Relaxed structures from a DFT study of an adlayer of CH3C on Pt(111)

They can include metastable forms and reference structures, such as a clean host or a free molecule. Learned potentials proposed many of the starting structures, and made any amorphous part.

A slab (C2H3Pt76), relaxed in rev-vdW-DF2 with the first 38 atoms held:
81
Lattice="12.1874 0 0 -6.0937 10.5546 0 0 0 22.5" pbc="T T F"
Pt 0 0 6
Pt 4.811 0.555 6
Pt 9.622 1.111 6
Pt 2.245 1.667 6
Pt 7.056 2.222 6
Pt -0.321 2.777 6
Pt 4.49 3.333 6
Pt 9.301 3.889 6
Pt 1.924 4.444 6
Pt 6.735 5 6
Pt -0.641 5.555 6
Pt 4.169 6.111 6
Pt -3.207 6.666 6
Pt 1.604 7.222 6
Pt 6.414 7.777 6
Pt -0.962 8.333 6
Pt 3.849 8.888 6
Pt -3.528 9.444 6
Pt 1.283 9.999 6
Pt 3.207 0.37 8.283
Pt 8.018 0.926 8.283
Pt 0.641 1.481 8.283
Pt 5.452 2.037 8.283
Pt 10.263 2.592 8.283
Pt 2.886 3.148 8.283
Pt 7.697 3.703 8.283
Pt 0.321 4.259 8.283
Pt 5.132 4.814 8.283
Pt -2.245 5.37 8.283
Pt 2.566 5.925 8.283
Pt 7.377 6.481 8.283
Pt 0 7.036 8.283
Pt 4.811 7.592 8.283
Pt -2.566 8.147 8.283
Pt 2.245 8.703 8.283
Pt -5.132 9.258 8.283
Pt -0.321 9.814 8.283
Pt 4.49 10.369 8.283
Pt 6.403 0.737 10.535
Pt 3.849 1.855 10.539
Pt 8.671 2.394 10.535
Pt 1.289 2.957 10.54
Pt 6.101 3.529 10.537
Pt -1.273 4.055 10.54
Pt 3.54 4.642 10.541
Pt 8.347 5.18 10.539
Pt 0.963 5.738 10.535
Pt -1.606 6.846 10.538
Pt 3.211 7.41 10.54
Pt 0.628 8.517 10.54
Pt 2.886 10.179 10.539
Pt 1.604 0.176 10.575
Pt 11.246 1.265 10.566
Pt 5.793 6.324 10.567
Pt -4.17 7.966 10.576
Pt 5.463 9.072 10.574
Pt -1.954 9.624 10.567
Pt 4.817 0.563 12.836
Pt 9.626 1.114 12.838
Pt 2.276 1.723 12.833
Pt 7.064 2.226 12.821
Pt -0.309 2.78 12.839
Pt 4.509 3.349 12.83
Pt 9.312 3.877 12.833
Pt 1.931 4.465 12.829
Pt 6.749 5.006 12.835
Pt -0.625 5.556 12.831
Pt 4.182 6.126 12.838
Pt -3.168 6.624 12.834
Pt 1.601 7.222 12.828
Pt -0.962 8.335 12.838
Pt 3.802 8.891 12.833
Pt 1.275 10.012 12.83
Pt -0.017 0.039 12.974
Pt 6.409 7.748 12.977
Pt -3.482 9.455 12.976
C -5.124 9.269 14.112
C -5.126 9.269 15.601
H -4.515 8.436 15.983
H 6.034 9.155 15.98
H -4.711 10.215 15.983

A slab (C2H3Pt76), relaxed in rev-vdW-DF2 with the first 38 atoms held:
81
Lattice="12.1874 0 0 -6.0937 10.5546 0 0 0 22.5" pbc="T T F"
Pt 0 0 6
Pt 4.811 0.555 6
Pt 9.622 1.111 6
Pt 2.245 1.667 6
Pt 7.056 2.222 6
Pt -0.321 2.777 6
Pt 4.49 3.333 6
Pt 9.301 3.889 6
Pt 1.924 4.444 6
Pt 6.735 5 6
Pt -0.641 5.555 6
Pt 4.169 6.111 6
Pt -3.207 6.666 6
Pt 1.604 7.222 6
Pt 6.414 7.777 6
Pt -0.962 8.333 6
Pt 3.849 8.888 6
Pt -3.528 9.444 6
Pt 1.283 9.999 6
Pt 3.207 0.37 8.283
Pt 8.018 0.926 8.283
Pt 0.641 1.481 8.283
Pt 5.452 2.037 8.283
Pt 10.263 2.592 8.283
Pt 2.886 3.148 8.283
Pt 7.697 3.703 8.283
Pt 0.321 4.259 8.283
Pt 5.132 4.814 8.283
Pt -2.245 5.37 8.283
Pt 2.566 5.925 8.283
Pt 7.377 6.481 8.283
Pt 0 7.036 8.283
Pt 4.811 7.592 8.283
Pt -2.566 8.147 8.283
Pt 2.245 8.703 8.283
Pt -5.132 9.258 8.283
Pt -0.321 9.814 8.283
Pt 4.49 10.369 8.283
Pt 1.609 0.181 10.531
Pt 6.415 0.737 10.542
Pt 11.229 1.3 10.54
Pt 3.853 1.847 10.539
Pt 8.664 2.409 10.532
Pt 1.283 2.964 10.541
Pt 6.1 3.522 10.541
Pt 3.524 4.629 10.54
Pt 5.779 6.295 10.541
Pt 3.208 7.405 10.532
Pt 5.461 9.069 10.538
Pt 2.885 10.18 10.539
Pt -1.275 4.088 10.564
Pt 8.351 5.196 10.564
Pt 0.95 5.74 10.564
Pt -1.6 6.85 10.565
Pt -4.155 7.949 10.564
Pt 0.63 8.512 10.563
Pt -1.915 9.614 10.563
Pt 0 0.009 12.834
Pt 4.812 0.572 12.84
Pt 9.634 1.108 12.829
Pt 2.249 1.688 12.832
Pt 7.055 2.224 12.829
Pt -0.313 2.782 12.841
Pt 4.497 3.344 12.828
Pt 9.29 3.85 12.827
Pt 1.938 4.452 12.843
Pt 6.739 5.006 12.841
Pt 4.19 6.115 12.833
Pt 1.662 7.233 12.828
Pt 6.422 7.789 12.842
Pt 3.863 8.903 12.83
Pt -3.551 9.494 12.829
Pt 1.293 10.006 12.839
Pt -0.613 5.537 12.964
Pt -3.231 6.668 12.964
Pt -0.942 8.376 12.962
C -1.593 6.863 14.106
C -1.594 6.863 15.594
H -2.015 5.918 15.975
H -0.565 6.971 15.975
H -2.202 7.7 15.975

A slab (C8H12Pt76), relaxed in rev-vdW-DF2 with the first 38 atoms held:
96
Lattice="12.1874 0 0 -6.0937 10.5546 0 0 0 22.5" pbc="T T F"
Pt 0 0 6
Pt 4.811 0.555 6
Pt 9.622 1.111 6
Pt 2.245 1.667 6
Pt 7.056 2.222 6
Pt -0.321 2.777 6
Pt 4.49 3.333 6
Pt 9.301 3.889 6
Pt 1.924 4.444 6
Pt 6.735 5 6
Pt -0.641 5.555 6
Pt 4.169 6.111 6
Pt -3.207 6.666 6
Pt 1.604 7.222 6
Pt 6.414 7.777 6
Pt -0.962 8.333 6
Pt 3.849 8.888 6
Pt -3.528 9.444 6
Pt 1.283 9.999 6
Pt 3.207 0.37 8.283
Pt 8.018 0.926 8.283
Pt 0.641 1.481 8.283
Pt 5.452 2.037 8.283
Pt 10.263 2.592 8.283
Pt 2.886 3.148 8.283
Pt 7.697 3.703 8.283
Pt 0.321 4.259 8.283
Pt 5.132 4.814 8.283
Pt -2.245 5.37 8.283
Pt 2.566 5.925 8.283
Pt 7.377 6.481 8.283
Pt 0 7.036 8.283
Pt 4.811 7.592 8.283
Pt -2.566 8.147 8.283
Pt 2.245 8.703 8.283
Pt -5.132 9.258 8.283
Pt -0.321 9.814 8.283
Pt 4.49 10.369 8.283
Pt 5.45 9.07 10.525
Pt 1.627 0.184 10.559
Pt 6.388 0.737 10.555
Pt 11.222 1.309 10.559
Pt 3.852 1.86 10.582
Pt 8.66 2.415 10.56
Pt 1.27 2.929 10.577
Pt 6.084 3.522 10.564
Pt -1.278 4.089 10.581
Pt 3.522 4.618 10.562
Pt 8.327 5.165 10.575
Pt 0.961 5.729 10.564
Pt 5.774 6.294 10.554
Pt -1.596 6.843 10.562
Pt 3.198 7.382 10.573
Pt -4.147 7.979 10.552
Pt 0.658 8.511 10.557
Pt -1.904 9.614 10.581
Pt 2.895 10.206 10.552
Pt 7.052 2.189 12.826
Pt 1.91 4.397 12.826
Pt -3.254 6.654 12.825
Pt 6.436 7.823 12.821
Pt 3.853 8.881 12.821
Pt 1.314 10.039 12.827
Pt 6.088 10.523 12.812
Pt -0.941 8.332 12.944
Pt 4.853 0.552 12.964
Pt 9.624 1.073 12.965
Pt 2.231 1.688 12.965
Pt -0.294 2.775 12.962
Pt 4.5 3.334 12.963
Pt 9.287 3.922 12.962
Pt 6.77 5.007 12.963
Pt -0.639 5.555 12.964
Pt 4.168 6.15 12.952
Pt 1.667 7.228 12.959
Pt -3.517 9.398 12.964
C 3.209 0.363 14.107
C 10.253 2.585 14.11
C 5.138 4.84 14.116
C 0.044 7.041 14.115
C 3.208 0.355 15.599
C 10.244 2.574 15.601
C 5.129 4.835 15.607
C 0.031 7.048 15.605
H 2.181 0.221 15.977
H 3.606 1.307 15.986
H 10.857 1.741 15.981
H 9.214 2.45 15.974
H -1.537 3.52 15.992
H 5.745 4.004 15.989
H 4.099 4.715 15.981
H 5.536 5.783 15.993
H 0.636 6.213 15.995
H -1.001 6.942 15.98
H 0.453 7.992 15.986
H -2.26 10.085 15.979

A slab (C8H12Pt76), relaxed in rev-vdW-DF2 with the first 38 atoms held:
96
Lattice="12.1874 0 0 -6.0937 10.5546 0 0 0 22.5" pbc="T T F"
Pt 0 0 6
Pt 4.811 0.555 6
Pt 9.622 1.111 6
Pt 2.245 1.667 6
Pt 7.056 2.222 6
Pt -0.321 2.777 6
Pt 4.49 3.333 6
Pt 9.301 3.889 6
Pt 1.924 4.444 6
Pt 6.735 5 6
Pt -0.641 5.555 6
Pt 4.169 6.111 6
Pt -3.207 6.666 6
Pt 1.604 7.222 6
Pt 6.414 7.777 6
Pt -0.962 8.333 6
Pt 3.849 8.888 6
Pt -3.528 9.444 6
Pt 1.283 9.999 6
Pt 3.207 0.37 8.283
Pt 8.018 0.926 8.283
Pt 0.641 1.481 8.283
Pt 5.452 2.037 8.283
Pt 10.263 2.592 8.283
Pt 2.886 3.148 8.283
Pt 7.697 3.703 8.283
Pt 0.321 4.259 8.283
Pt 5.132 4.814 8.283
Pt -2.245 5.37 8.283
Pt 2.566 5.925 8.283
Pt 7.377 6.481 8.283
Pt 0 7.036 8.283
Pt 4.811 7.592 8.283
Pt -2.566 8.147 8.283
Pt 2.245 8.703 8.283
Pt -5.132 9.258 8.283
Pt -0.321 9.814 8.283
Pt 4.49 10.369 8.283
Pt 0.963 5.736 10.524
Pt 1.601 0.183 10.566
Pt 6.404 0.733 10.561
Pt 11.221 1.264 10.58
Pt 3.867 1.857 10.575
Pt 8.668 2.395 10.56
Pt 1.254 2.947 10.551
Pt 6.098 3.525 10.562
Pt -1.291 4.064 10.557
Pt 3.54 4.621 10.556
Pt 8.341 5.161 10.575
Pt 5.799 6.302 10.579
Pt -1.597 6.88 10.551
Pt 3.232 7.381 10.552
Pt -4.168 7.961 10.565
Pt 0.643 8.525 10.557
Pt 5.456 9.066 10.565
Pt -1.946 9.641 10.58
Pt 2.871 10.189 10.576
Pt 2.267 1.724 12.825
Pt 7.061 2.218 12.817
Pt 1.878 4.439 12.822
Pt -0.614 5.598 12.819
Pt -3.167 6.621 12.823
Pt 1.631 7.175 12.821
Pt 3.794 8.873 12.823
Pt -0.001 0.007 12.957
Pt 4.778 0.581 12.962
Pt 9.619 1.062 12.967
Pt -0.294 2.772 12.959
Pt 4.475 3.312 12.963
Pt 9.295 3.915 12.962
Pt 6.781 5.012 12.962
Pt 4.16 6.134 12.961
Pt 6.413 7.766 12.959
Pt -0.967 8.309 12.962
Pt -3.513 9.439 12.956
Pt 1.315 9.993 12.964
C 10.255 2.589 14.109
C 5.143 4.809 14.108
C -5.127 9.259 14.119
C -0.317 9.826 14.11
C 10.262 2.594 15.6
C 5.137 4.812 15.599
C -5.129 9.258 15.61
C -0.318 9.82 15.601
H 6.184 0.215 15.983
H 10.879 1.765 15.984
H 9.235 2.476 15.983
H -1.515 3.545 15.977
H 5.752 3.982 15.982
H 4.109 4.694 15.977
H 5.549 5.761 15.981
H -4.515 8.426 15.992
H 0.3 8.991 15.98
H 6.03 9.142 15.989
H -1.346 9.7 15.982
H -4.716 10.207 15.992

A slab (C8H12Pt76), relaxed in rev-vdW-DF2 with the first 38 atoms held:
96
Lattice="12.1874 0 0 -6.0937 10.5546 0 0 0 22.5" pbc="T T F"
Pt 0 0 6
Pt 4.811 0.555 6
Pt 9.622 1.111 6
Pt 2.245 1.667 6
Pt 7.056 2.222 6
Pt -0.321 2.777 6
Pt 4.49 3.333 6
Pt 9.301 3.889 6
Pt 1.924 4.444 6
Pt 6.735 5 6
Pt -0.641 5.555 6
Pt 4.169 6.111 6
Pt -3.207 6.666 6
Pt 1.604 7.222 6
Pt 6.414 7.777 6
Pt -0.962 8.333 6
Pt 3.849 8.888 6
Pt -3.528 9.444 6
Pt 1.283 9.999 6
Pt 3.207 0.37 8.283
Pt 8.018 0.926 8.283
Pt 0.641 1.481 8.283
Pt 5.452 2.037 8.283
Pt 10.263 2.592 8.283
Pt 2.886 3.148 8.283
Pt 7.697 3.703 8.283
Pt 0.321 4.259 8.283
Pt 5.132 4.814 8.283
Pt -2.245 5.37 8.283
Pt 2.566 5.925 8.283
Pt 7.377 6.481 8.283
Pt 0 7.036 8.283
Pt 4.811 7.592 8.283
Pt -2.566 8.147 8.283
Pt 2.245 8.703 8.283
Pt -5.132 9.258 8.283
Pt -0.321 9.814 8.283
Pt 4.49 10.369 8.283
Pt 6.403 0.735 10.524
Pt 6.06 3.523 10.549
Pt 1.625 0.193 10.583
Pt 11.251 1.284 10.584
Pt 3.837 1.846 10.562
Pt 8.672 2.408 10.554
Pt 1.27 2.953 10.589
Pt -1.264 4.072 10.585
Pt 3.517 4.631 10.559
Pt 8.349 5.148 10.551
Pt 0.971 5.717 10.586
Pt 5.78 6.319 10.552
Pt -1.589 6.829 10.56
Pt 3.178 7.415 10.552
Pt -4.164 7.954 10.558
Pt 0.639 8.509 10.556
Pt 5.465 9.079 10.56
Pt -1.936 9.588 10.576
Pt 2.902 10.213 10.551
Pt 4.839 0.502 12.823
Pt 7.012 2.22 12.811
Pt 6.728 4.991 12.828
Pt 4.192 6.163 12.821
Pt -3.221 6.617 12.816
Pt 3.812 8.893 12.825
Pt 1.307 10.044 12.822
Pt 9.608 1.072 12.957
Pt 2.268 1.656 12.962
Pt -0.325 2.767 12.956
Pt 4.545 3.347 12.958
Pt 9.264 3.914 12.963
Pt 1.94 4.446 12.957
Pt -0.626 5.549 12.963
Pt 1.652 7.228 12.965
Pt 6.41 7.731 12.966
Pt -0.966 8.356 12.96
Pt -3.475 9.431 12.96
Pt -6.077 10.538 12.952
C 10.227 2.587 14.109
C 2.933 3.152 14.117
C 0.019 7.058 14.117
C -5.106 9.221 14.113
C 10.224 2.585 15.6
C 2.936 3.154 15.608
C 0.021 7.056 15.607
C -5.117 9.223 15.604
H 10.838 1.754 15.982
H 3.557 2.327 15.989
H 9.195 2.466 15.978
H 1.91 3.035 15.994
H -1.556 3.535 15.984
H 3.349 4.104 15.985
H 0.645 6.231 15.99
H -1.006 6.931 15.988
H 0.424 8.008 15.988
H -4.511 8.386 15.99
H 6.04 9.113 15.978
H -4.696 10.167 15.987

A slab (C8H12Pt76), relaxed in rev-vdW-DF2 with the first 38 atoms held:
96
Lattice="12.1874 0 0 -6.0937 10.5546 0 0 0 22.5" pbc="T T F"
Pt 0 0 6
Pt 4.811 0.555 6
Pt 9.622 1.111 6
Pt 2.245 1.667 6
Pt 7.056 2.222 6
Pt -0.321 2.777 6
Pt 4.49 3.333 6
Pt 9.301 3.889 6
Pt 1.924 4.444 6
Pt 6.735 5 6
Pt -0.641 5.555 6
Pt 4.169 6.111 6
Pt -3.207 6.666 6
Pt 1.604 7.222 6
Pt 6.414 7.777 6
Pt -0.962 8.333 6
Pt 3.849 8.888 6
Pt -3.528 9.444 6
Pt 1.283 9.999 6
Pt 3.207 0.37 8.283
Pt 8.018 0.926 8.283
Pt 0.641 1.481 8.283
Pt 5.452 2.037 8.283
Pt 10.263 2.592 8.283
Pt 2.886 3.148 8.283
Pt 7.697 3.703 8.283
Pt 0.321 4.259 8.283
Pt 5.132 4.814 8.283
Pt -2.245 5.37 8.283
Pt 2.566 5.925 8.283
Pt 7.377 6.481 8.283
Pt 0 7.036 8.283
Pt 4.811 7.592 8.283
Pt -2.566 8.147 8.283
Pt 2.245 8.703 8.283
Pt -5.132 9.258 8.283
Pt -0.321 9.814 8.283
Pt 4.49 10.369 8.283
Pt 1.618 0.161 10.553
Pt 6.436 0.714 10.552
Pt 11.227 1.292 10.559
Pt 3.862 1.87 10.553
Pt 8.67 2.411 10.562
Pt 1.258 2.956 10.554
Pt 6.105 3.516 10.562
Pt -1.286 4.079 10.561
Pt 3.528 4.622 10.557
Pt 8.339 5.18 10.596
Pt 0.973 5.766 10.555
Pt 5.778 6.28 10.561
Pt -1.614 6.85 10.562
Pt 3.212 7.393 10.58
Pt -4.17 7.95 10.559
Pt 0.633 8.516 10.578
Pt 5.426 9.061 10.553
Pt -1.925 9.627 10.56
Pt 2.894 10.188 10.578
Pt 4.826 0.594 12.823
Pt 2.247 1.665 12.83
Pt 7.05 2.185 12.823
Pt 1.888 4.427 12.828
Pt -0.599 5.563 12.825
Pt 6.394 7.799 12.825
Pt -6.06 10.517 12.829
Pt 4.17 6.089 12.945
Pt 9.643 1.112 12.954
Pt -0.271 2.764 12.964
Pt 4.468 3.297 12.969
Pt 9.295 3.925 12.958
Pt 6.779 4.989 12.963
Pt -3.23 6.636 12.963
Pt 1.6 7.184 12.96
Pt -0.968 8.338 12.95
Pt 3.888 8.893 12.957
Pt -3.539 9.486 12.965
Pt 1.26 10.027 12.961
C 10.282 2.62 14.113
C 5.151 4.79 14.115
C -2.591 8.149 14.113
C 2.248 8.704 14.099
C 10.286 2.6 15.603
C 5.128 4.799 15.606
C -2.578 8.165 15.604
C 2.252 8.704 15.591
H 10.903 1.767 15.976
H 9.258 2.482 15.984
H -1.489 3.545 15.993
H 5.738 3.97 16
H 4.096 4.683 15.976
H 5.539 5.749 15.985
H -1.963 7.334 15.988
H 2.857 7.866 15.972
H -3.603 8.053 15.993
H 1.224 8.601 15.975
H -2.164 9.117 15.975
H 2.676 9.648 15.971

A slab (C12H18Pt76), relaxed in rev-vdW-DF2 with the first 38 atoms held:
106
Lattice="12.1874 0 0 -6.0937 10.5546 0 0 0 22.5" pbc="T T F"
Pt 0 0 6
Pt 4.811 0.555 6
Pt 9.622 1.111 6
Pt 2.245 1.667 6
Pt 7.056 2.222 6
Pt -0.321 2.777 6
Pt 4.49 3.333 6
Pt 9.301 3.889 6
Pt 1.924 4.444 6
Pt 6.735 5 6
Pt -0.641 5.555 6
Pt 4.169 6.111 6
Pt -3.207 6.666 6
Pt 1.604 7.222 6
Pt 6.414 7.777 6
Pt -0.962 8.333 6
Pt 3.849 8.888 6
Pt -3.528 9.444 6
Pt 1.283 9.999 6
Pt 3.207 0.37 8.283
Pt 8.018 0.926 8.283
Pt 0.641 1.481 8.283
Pt 5.452 2.037 8.283
Pt 10.263 2.592 8.283
Pt 2.886 3.148 8.283
Pt 7.697 3.703 8.283
Pt 0.321 4.259 8.283
Pt 5.132 4.814 8.283
Pt -2.245 5.37 8.283
Pt 2.566 5.925 8.283
Pt 7.377 6.481 8.283
Pt 0 7.036 8.283
Pt 4.811 7.592 8.283
Pt -2.566 8.147 8.283
Pt 2.245 8.703 8.283
Pt -5.132 9.258 8.283
Pt -0.321 9.814 8.283
Pt 4.49 10.369 8.283
Pt 1.604 0.172 10.541
Pt 8.667 2.404 10.543
Pt 3.204 7.405 10.544
Pt 6.422 0.747 10.559
Pt 11.231 1.293 10.591
Pt 3.859 1.828 10.577
Pt 1.291 2.945 10.56
Pt 6.106 3.529 10.574
Pt -1.284 4.077 10.568
Pt 3.51 4.623 10.576
Pt 8.348 5.185 10.575
Pt 0.956 5.739 10.574
Pt 5.759 6.288 10.559
Pt -1.603 6.846 10.607
Pt -4.16 7.956 10.567
Pt 0.638 8.504 10.566
Pt 5.454 9.06 10.593
Pt -1.921 9.614 10.574
Pt 2.882 10.18 10.595
Pt 4.494 3.327 12.84
Pt 9.634 1.081 12.946
Pt 2.291 1.652 12.944
Pt 7.041 2.256 12.944
Pt -0.313 2.77 12.942
Pt 9.304 3.873 12.927
Pt 4.147 6.067 12.949
Pt 1.614 7.219 12.928
Pt 6.416 7.767 12.939
Pt 3.867 8.899 12.947
Pt -3.528 9.437 12.93
Pt 1.287 9.994 12.94
Pt 6.075 10.551 12.941
Pt 4.836 0.586 12.952
Pt 1.949 4.397 12.952
Pt 6.698 4.994 12.953
Pt -0.65 5.58 12.966
Pt -3.168 6.655 12.963
Pt -0.977 8.299 12.968
C 1.598 0.182 14.11
C 8.662 2.387 14.11
C 0.327 4.267 14.117
C 7.393 6.468 14.116
C 3.221 7.405 14.113
C -0.327 9.804 14.117
C 1.601 0.181 15.601
C 8.657 2.39 15.601
C 0.334 4.261 15.609
C 7.384 6.464 15.608
C 3.22 7.399 15.604
C -0.329 9.816 15.609
H 6.139 0.225 15.992
H 2.622 0.336 15.986
H 0.955 0.99 15.98
H 8.28 1.425 15.979
H 9.68 2.533 15.986
H 8.011 3.195 15.986
H 0.978 3.453 15.993
H -0.689 4.123 15.997
H 0.715 5.224 15.989
H 8.025 5.652 15.989
H 6.362 6.313 15.992
H 2.847 6.435 15.987
H 7.776 7.419 15.995
H 4.244 7.555 15.983
H 2.584 8.212 15.989
H 0.306 9.003 16
H -1.352 9.661 15.989
H -4.881 9.778 15.984

A slab (C12H18Pt76), relaxed in rev-vdW-DF2 with the first 38 atoms held:
106
Lattice="12.1874 0 0 -6.0937 10.5546 0 0 0 22.5" pbc="T T F"
Pt 0 0 6
Pt 4.811 0.555 6
Pt 9.622 1.111 6
Pt 2.245 1.667 6
Pt 7.056 2.222 6
Pt -0.321 2.777 6
Pt 4.49 3.333 6
Pt 9.301 3.889 6
Pt 1.924 4.444 6
Pt 6.735 5 6
Pt -0.641 5.555 6
Pt 4.169 6.111 6
Pt -3.207 6.666 6
Pt 1.604 7.222 6
Pt 6.414 7.777 6
Pt -0.962 8.333 6
Pt 3.849 8.888 6
Pt -3.528 9.444 6
Pt 1.283 9.999 6
Pt 3.207 0.37 8.283
Pt 8.018 0.926 8.283
Pt 0.641 1.481 8.283
Pt 5.452 2.037 8.283
Pt 10.263 2.592 8.283
Pt 2.886 3.148 8.283
Pt 7.697 3.703 8.283
Pt 0.321 4.259 8.283
Pt 5.132 4.814 8.283
Pt -2.245 5.37 8.283
Pt 2.566 5.925 8.283
Pt 7.377 6.481 8.283
Pt 0 7.036 8.283
Pt 4.811 7.592 8.283
Pt -2.566 8.147 8.283
Pt 2.245 8.703 8.283
Pt -5.132 9.258 8.283
Pt -0.321 9.814 8.283
Pt 4.49 10.369 8.283
Pt 3.537 4.612 10.535
Pt 8.343 5.19 10.534
Pt 5.441 9.061 10.534
Pt 1.592 0.171 10.566
Pt 6.401 0.73 10.575
Pt 11.203 1.286 10.577
Pt 3.856 1.838 10.578
Pt 8.663 2.417 10.566
Pt 1.298 2.933 10.576
Pt 6.103 3.497 10.593
Pt -1.273 4.089 10.577
Pt 0.975 5.723 10.568
Pt 5.774 6.286 10.593
Pt -1.599 6.852 10.576
Pt 3.192 7.394 10.593
Pt -4.165 7.97 10.592
Pt 0.649 8.526 10.577
Pt -1.914 9.608 10.576
Pt 2.881 10.174 10.575
Pt -0.316 2.765 12.841
Pt 12.142 0.015 12.948
Pt 4.523 3.32 12.938
Pt 6.751 4.979 12.928
Pt 4.16 6.091 12.931
Pt -3.214 6.676 12.931
Pt 6.424 7.778 12.928
Pt 3.838 8.85 12.935
Pt 4.814 0.544 12.953
Pt 9.636 1.153 12.961
Pt 2.197 1.634 12.966
Pt 7.034 2.216 12.951
Pt 9.356 3.903 12.954
Pt 1.928 4.376 12.95
Pt -0.593 5.507 12.968
Pt 1.628 7.23 12.953
Pt -0.956 8.317 12.952
Pt -3.513 9.406 12.953
Pt 1.293 9.992 12.955
C 3.204 0.352 14.123
C 8.024 0.931 14.125
C 3.541 4.603 14.117
C 8.35 5.186 14.114
C 0.017 7.021 14.124
C 5.445 9.058 14.112
C 3.223 0.354 15.616
C 8.019 0.913 15.617
C 3.55 4.618 15.608
C 8.331 5.19 15.605
C 0.003 7.039 15.616
C 5.454 9.039 15.603
H 8.581 0.042 15.992
H 2.196 0.301 16.014
H 6.984 0.851 15.994
H 3.696 1.277 15.991
H 8.487 1.829 16.014
H 3.08 3.702 16.004
H 7.856 4.269 15.982
H 4.585 4.678 15.981
H -2.829 5.242 16.002
H 2.988 5.49 15.984
H 7.76 6.058 15.975
H 0.564 6.178 16.016
H -1.033 6.986 15.991
H 0.464 7.968 15.99
H 4.991 8.11 15.974
H 6.49 9.09 15.978
H 4.894 9.901 16.002
H -2.298 10.044 15.991

A slab (C12H18Pt76), relaxed in rev-vdW-DF2 with the first 38 atoms held:
106
Lattice="12.1874 0 0 -6.0937 10.5546 0 0 0 22.5" pbc="T T F"
Pt 0 0 6
Pt 4.811 0.555 6
Pt 9.622 1.111 6
Pt 2.245 1.667 6
Pt 7.056 2.222 6
Pt -0.321 2.777 6
Pt 4.49 3.333 6
Pt 9.301 3.889 6
Pt 1.924 4.444 6
Pt 6.735 5 6
Pt -0.641 5.555 6
Pt 4.169 6.111 6
Pt -3.207 6.666 6
Pt 1.604 7.222 6
Pt 6.414 7.777 6
Pt -0.962 8.333 6
Pt 3.849 8.888 6
Pt -3.528 9.444 6
Pt 1.283 9.999 6
Pt 3.207 0.37 8.283
Pt 8.018 0.926 8.283
Pt 0.641 1.481 8.283
Pt 5.452 2.037 8.283
Pt 10.263 2.592 8.283
Pt 2.886 3.148 8.283
Pt 7.697 3.703 8.283
Pt 0.321 4.259 8.283
Pt 5.132 4.814 8.283
Pt -2.245 5.37 8.283
Pt 2.566 5.925 8.283
Pt 7.377 6.481 8.283
Pt 0 7.036 8.283
Pt 4.811 7.592 8.283
Pt -2.566 8.147 8.283
Pt 2.245 8.703 8.283
Pt -5.132 9.258 8.283
Pt -0.321 9.814 8.283
Pt 4.49 10.369 8.283
Pt 1.611 0.173 10.54
Pt 6.418 0.745 10.543
Pt 11.229 1.28 10.572
Pt 3.842 1.852 10.574
Pt 8.654 2.396 10.575
Pt 1.26 2.942 10.565
Pt 6.101 3.527 10.583
Pt -1.279 4.087 10.568
Pt 3.544 4.612 10.576
Pt 8.348 5.163 10.578
Pt 0.957 5.743 10.572
Pt 5.771 6.284 10.565
Pt -1.624 6.854 10.573
Pt 3.188 7.393 10.564
Pt -4.157 7.962 10.566
Pt 0.638 8.504 10.57
Pt 5.465 9.044 10.594
Pt -1.906 9.63 10.594
Pt 2.92 10.18 10.572
Pt 1.927 4.393 12.816
Pt 1.318 10 12.802
Pt 2.221 1.688 12.945
Pt 7.07 2.214 12.939
Pt 9.299 3.873 12.935
Pt -0.645 5.558 12.944
Pt 4.159 6.07 12.933
Pt -3.195 6.661 12.937
Pt -0.979 8.36 12.948
Pt 3.877 8.89 12.932
Pt -3.482 9.461 12.936
Pt 6.102 10.518 12.937
Pt 4.838 0.529 12.954
Pt 9.624 1.063 12.968
Pt -0.306 2.804 12.954
Pt 4.47 3.343 12.977
Pt 6.737 4.979 12.952
Pt 6.424 7.769 12.954
Pt 1.619 7.217 13.054
C 1.614 0.179 14.114
C 5.465 2.03 14.12
C 10.264 2.575 14.113
C 7.395 6.46 14.12
C -0.075 7.045 14.154
C 3.313 7.411 14.154
C 1.619 0.182 15.605
C 5.495 2.033 15.612
C 10.257 2.59 15.606
C 7.424 6.438 15.612
C -0.172 7.015 15.641
C 3.405 7.427 15.64
H -1.226 6.904 15.945
H 2.655 0.206 15.983
H 1.083 1.066 15.988
H 6.101 1.19 15.983
H 10.846 1.745 16
H 4.473 1.941 16.015
H 9.224 2.497 15.981
H 5.931 2.976 15.982
H -1.498 3.532 15.982
H 8.072 5.618 15.965
H 6.411 6.279 16.017
H 7.82 7.39 16.004
H 4.45 7.587 15.951
H -4.969 9.829 15.989
H 0.405 6.169 16.051
H 3.051 6.472 16.061
H 0.216 7.953 16.072
H 2.794 8.248 16.052
